Relaxed structures: monolayer PbI2 on Cu(100)

The learned potential PET-MAD placed the sheet on the contact. DFT then relaxed the sheet and the contact's outer planes.

The sheet on a slab of the contact (Cu85I12Pb6), relaxed in r2SCAN+rVV10:
103
Lattice="0 7.8908 0 -13.6672 0 0 0 0 27.6079" pbc="T T F"
Cu 0 0 7.006
Cu -5.628 0.464 7.006
Cu -11.255 0.928 7.006
Cu -3.216 1.392 7.006
Cu -8.844 1.857 7.006
Cu -0.804 2.321 7.006
Cu -6.432 2.785 7.006
Cu -12.059 3.249 7.006
Cu -4.02 3.713 7.006
Cu -9.647 4.177 7.006
Cu -1.608 4.642 7.006
Cu -7.236 5.106 7.006
Cu -12.863 5.57 7.006
Cu -4.824 6.034 7.006
Cu -10.451 6.498 7.006
Cu -2.412 6.962 7.006
Cu -8.04 7.427 7.006
Cu -9.647 0.232 8.734
Cu -1.608 0.696 8.734
Cu -7.236 1.16 8.734
Cu -12.863 1.625 8.734
Cu -4.824 2.089 8.734
Cu -10.451 2.553 8.734
Cu -2.412 3.017 8.734
Cu -8.04 3.481 8.734
Cu 0 3.945 8.734
Cu -5.628 4.41 8.734
Cu -11.255 4.874 8.734
Cu -3.216 5.338 8.734
Cu -8.844 5.802 8.734
Cu -0.804 6.266 8.734
Cu -6.432 6.73 8.734
Cu -12.059 7.194 8.734
Cu -4.02 7.659 8.734
Cu 0 0 10.528
Cu -5.628 0.464 10.528
Cu -11.255 0.928 10.528
Cu -3.216 1.392 10.528
Cu -8.844 1.857 10.528
Cu -0.804 2.321 10.528
Cu -6.432 2.785 10.528
Cu -12.059 3.249 10.528
Cu -4.02 3.713 10.528
Cu -9.647 4.177 10.528
Cu -1.608 4.642 10.528
Cu -7.236 5.106 10.528
Cu -12.863 5.57 10.528
Cu -4.824 6.034 10.528
Cu -10.451 6.498 10.528
Cu -2.412 6.962 10.528
Cu -8.04 7.427 10.528
Cu -9.647 0.232 12.326
Cu -1.608 0.696 12.326
Cu -7.236 1.16 12.326
Cu -12.863 1.625 12.326
Cu -4.824 2.089 12.326
Cu -10.451 2.553 12.326
Cu -2.412 3.017 12.326
Cu -8.04 3.481 12.326
Cu 0 3.945 12.326
Cu -5.628 4.41 12.326
Cu -11.255 4.874 12.326
Cu -3.216 5.338 12.326
Cu -8.844 5.802 12.326
Cu -0.804 6.266 12.326
Cu -6.432 6.73 12.326
Cu -12.059 7.194 12.326
Cu -4.02 7.659 12.326
Cu -13.665 0 14.047
Cu -8.845 1.856 14.042
Cu -1.609 4.641 14.046
Cu -10.454 6.5 14.047
Cu -2.408 6.961 14.039
Cu -8.044 7.428 14.042
Cu -5.626 0.461 14.087
Cu -11.26 0.925 14.106
Cu -3.225 1.387 14.077
Cu -0.797 2.325 14.066
Cu -6.431 2.792 14.068
Cu -12.058 3.25 14.052
Cu -4.019 3.708 14.061
Cu -9.655 4.173 14.071
Cu -7.229 5.109 14.069
Cu -12.859 5.573 14.102
Cu -4.825 6.039 14.092
I -6.422 1.347 16.759
I -1.886 1.358 16.752
I -8.746 5.235 16.757
I -13.242 5.254 16.845
I -4.179 5.263 16.774
I -11.037 1.294 16.855
Pb -8.713 2.639 18.747
Pb -4.164 2.637 18.738
Pb -6.458 6.585 18.713
Pb -1.896 6.603 18.72
Pb -13.3 2.621 18.792
Pb -10.98 6.559 18.791
I -4.183 0.004 20.614
I -6.451 3.974 20.62
I -1.906 3.992 20.64
I -8.687 0.008 20.653
I -10.984 3.903 20.665
I -13.295 7.867 20.654

The sheet on a slab of the contact (Cu102I12Pb6), relaxed in r2SCAN+rVV10:
120
Lattice="0 7.8908 0 -13.6672 0 0 0 0 29.4594" pbc="T T F"
Cu -9.647 0.232 7.014
Cu -1.608 0.696 7.014
Cu -7.236 1.16 7.014
Cu -12.863 1.625 7.014
Cu -4.824 2.089 7.014
Cu -10.451 2.553 7.014
Cu -2.412 3.017 7.014
Cu -8.04 3.481 7.014
Cu 0 3.945 7.014
Cu -5.628 4.41 7.014
Cu -11.255 4.874 7.014
Cu -3.216 5.338 7.014
Cu -8.844 5.802 7.014
Cu -0.804 6.266 7.014
Cu -6.432 6.73 7.014
Cu -12.059 7.194 7.014
Cu -4.02 7.659 7.014
Cu 0 0 8.745
Cu -5.628 0.464 8.745
Cu -11.255 0.928 8.745
Cu -3.216 1.392 8.745
Cu -8.844 1.857 8.745
Cu -0.804 2.321 8.745
Cu -6.432 2.785 8.745
Cu -12.059 3.249 8.745
Cu -4.02 3.713 8.745
Cu -9.647 4.177 8.745
Cu -1.608 4.642 8.745
Cu -7.236 5.106 8.745
Cu -12.863 5.57 8.745
Cu -4.824 6.034 8.745
Cu -10.451 6.498 8.745
Cu -2.412 6.962 8.745
Cu -8.04 7.427 8.745
Cu -9.647 0.232 10.535
Cu -1.608 0.696 10.535
Cu -7.236 1.16 10.535
Cu -12.863 1.625 10.535
Cu -4.824 2.089 10.535
Cu -10.451 2.553 10.535
Cu -2.412 3.017 10.535
Cu -8.04 3.481 10.535
Cu 0 3.945 10.535
Cu -5.628 4.41 10.535
Cu -11.255 4.874 10.535
Cu -3.216 5.338 10.535
Cu -8.844 5.802 10.535
Cu -0.804 6.266 10.535
Cu -6.432 6.73 10.535
Cu -12.059 7.194 10.535
Cu -4.02 7.659 10.535
Cu 0 0 12.322
Cu -5.628 0.464 12.322
Cu -11.255 0.928 12.322
Cu -3.216 1.392 12.322
Cu -8.844 1.857 12.322
Cu -0.804 2.321 12.322
Cu -6.432 2.785 12.322
Cu -12.059 3.249 12.322
Cu -4.02 3.713 12.322
Cu -9.647 4.177 12.322
Cu -1.608 4.642 12.322
Cu -7.236 5.106 12.322
Cu -12.863 5.57 12.322
Cu -4.824 6.034 12.322
Cu -10.451 6.498 12.322
Cu -2.412 6.962 12.322
Cu -8.04 7.427 12.322
Cu -9.647 0.232 14.116
Cu -1.608 0.696 14.116
Cu -7.236 1.16 14.116
Cu -12.863 1.625 14.116
Cu -4.824 2.089 14.116
Cu -10.451 2.553 14.116
Cu -2.412 3.017 14.116
Cu -8.04 3.481 14.116
Cu 0 3.945 14.116
Cu -5.628 4.41 14.116
Cu -11.255 4.874 14.116
Cu -3.216 5.338 14.116
Cu -8.844 5.802 14.116
Cu -0.804 6.266 14.116
Cu -6.432 6.73 14.116
Cu -12.059 7.194 14.116
Cu -4.02 7.659 14.116
Cu -3.219 1.393 15.834
Cu -8.842 1.854 15.831
Cu -0.806 2.322 15.833
Cu -6.426 2.783 15.844
Cu -1.606 4.644 15.833
Cu -4.822 6.032 15.844
Cu -8.039 7.424 15.834
Cu -13.66 0.004 15.866
Cu -5.622 0.467 15.896
Cu -11.26 0.935 15.878
Cu -12.057 3.251 15.891
Cu -4.025 3.711 15.898
Cu -9.661 4.173 15.862
Cu -7.229 5.111 15.863
Cu -12.86 5.58 15.852
Cu -10.452 6.492 15.866
Cu -2.423 6.957 15.866
I -8.176 3.988 18.499
I -10.506 7.885 18.533
I -5.864 0.016 18.629
I -12.75 3.899 18.591
I -3.647 3.881 18.644
I -1.381 7.855 18.558
Pb -12.762 1.277 20.544
Pb -8.204 1.338 20.487
Pb -10.468 5.25 20.503
Pb -5.927 5.24 20.55
Pb -3.609 1.278 20.607
Pb -1.355 5.246 20.563
I -10.461 2.626 22.403
I -5.96 2.606 22.427
I -12.738 6.541 22.438
I -8.206 6.623 22.397
I -1.321 2.621 22.478
I -3.631 6.514 22.472
